Relaxed surfaces of Pt2Ru3 (P63/mmc)

Miller indices refer to the conventional cell with roughly a = 2.7 Å, c = 22.4 Å. A slab's termination, or an adsorbate's site, needn't be the most stable one. Unless it was free, the lattice is the bulk crystal's, which may come from another functional.

A (0001) slab (4 Pt and 6 Ru atoms), relaxed in RPBE:
10
Lattice="2.7488 0 0 -1.3744 2.3805 0 0 0 34.5386" pbc="T T F"
Pt 0 1.587 7.23
Ru 0 0 9.547
Ru 1.374 0.794 11.627
Ru 0 0 13.729
Pt 0 1.587 16.045
Pt 1.374 0.794 18.493
Ru 0 0 20.809
Ru 0 1.587 22.911
Ru 0 0 24.991
Pt 1.374 0.794 27.308

A (0001) slab with O added as an adsorbate (1 O, 16 Pt and 24 Ru atoms), relaxed in RPBE with the first 32 atoms held:
41
Lattice="5.4976 0 0 -2.7488 4.7611 0 0 0 34.5386" pbc="T T F"
Pt 0 1.587 5.98
Pt 2.749 1.587 5.98
Pt -1.374 3.968 5.98
Pt 1.374 3.968 5.98
Ru 0 0 8.297
Ru 2.749 0 8.297
Ru -1.374 2.381 8.297
Ru 1.374 2.381 8.297
Ru 1.374 0.794 10.377
Ru 4.123 0.794 10.377
Ru 0 3.174 10.377
Ru 2.749 3.174 10.377
Ru 0 0 12.479
Ru 2.749 0 12.479
Ru -1.374 2.381 12.479
Ru 1.374 2.381 12.479
Pt 0 1.587 14.795
Pt 2.749 1.587 14.795
Pt -1.374 3.968 14.795
Pt 1.374 3.968 14.795
Pt 1.374 0.794 17.243
Pt 4.123 0.794 17.243
Pt 0 3.174 17.243
Pt 2.749 3.174 17.243
Ru 0 0 19.559
Ru 2.749 0 19.559
Ru -1.374 2.381 19.559
Ru 1.374 2.381 19.559
Ru 0 1.587 21.661
Ru 2.749 1.587 21.661
Ru -1.374 3.968 21.661
Ru 1.374 3.968 21.661
Ru -1.375 2.383 23.733
Ru -2.747 4.759 23.733
Ru -0.003 4.759 23.733
Ru 1.374 2.38 23.808
Pt 4.122 0.793 26.041
Pt 1.373 0.83 26.106
Pt 0.031 3.155 26.106
Pt 2.716 3.155 26.105
O -1.376 3.967 27.408

A (0001) slab with O added as an adsorbate (1 O, 16 Pt and 24 Ru atoms), relaxed in RPBE with the first 32 atoms held:
41
Lattice="5.4976 0 0 -2.7488 4.7611 0 0 0 34.5386" pbc="T T F"
Pt 0 1.587 5.98
Pt 2.749 1.587 5.98
Pt -1.374 3.968 5.98
Pt 1.374 3.968 5.98
Ru 0 0 8.297
Ru 2.749 0 8.297
Ru -1.374 2.381 8.297
Ru 1.374 2.381 8.297
Ru 1.374 0.794 10.377
Ru 4.123 0.794 10.377
Ru 0 3.174 10.377
Ru 2.749 3.174 10.377
Ru 0 0 12.479
Ru 2.749 0 12.479
Ru -1.374 2.381 12.479
Ru 1.374 2.381 12.479
Pt 0 1.587 14.795
Pt 2.749 1.587 14.795
Pt -1.374 3.968 14.795
Pt 1.374 3.968 14.795
Pt 1.374 0.794 17.243
Pt 4.123 0.794 17.243
Pt 0 3.174 17.243
Pt 2.749 3.174 17.243
Ru 0 0 19.559
Ru 2.749 0 19.559
Ru -1.374 2.381 19.559
Ru 1.374 2.381 19.559
Ru 0 1.587 21.661
Ru 2.749 1.587 21.661
Ru -1.374 3.968 21.661
Ru 1.374 3.968 21.661
Ru 0 0 23.725
Ru -1.372 2.382 23.753
Ru 1.372 2.382 23.753
Ru 0 4.758 23.753
Pt 0 3.174 26.045
Pt 1.405 0.811 26.114
Pt 4.092 0.811 26.114
Pt 2.749 3.138 26.114
O 0 0 27.42
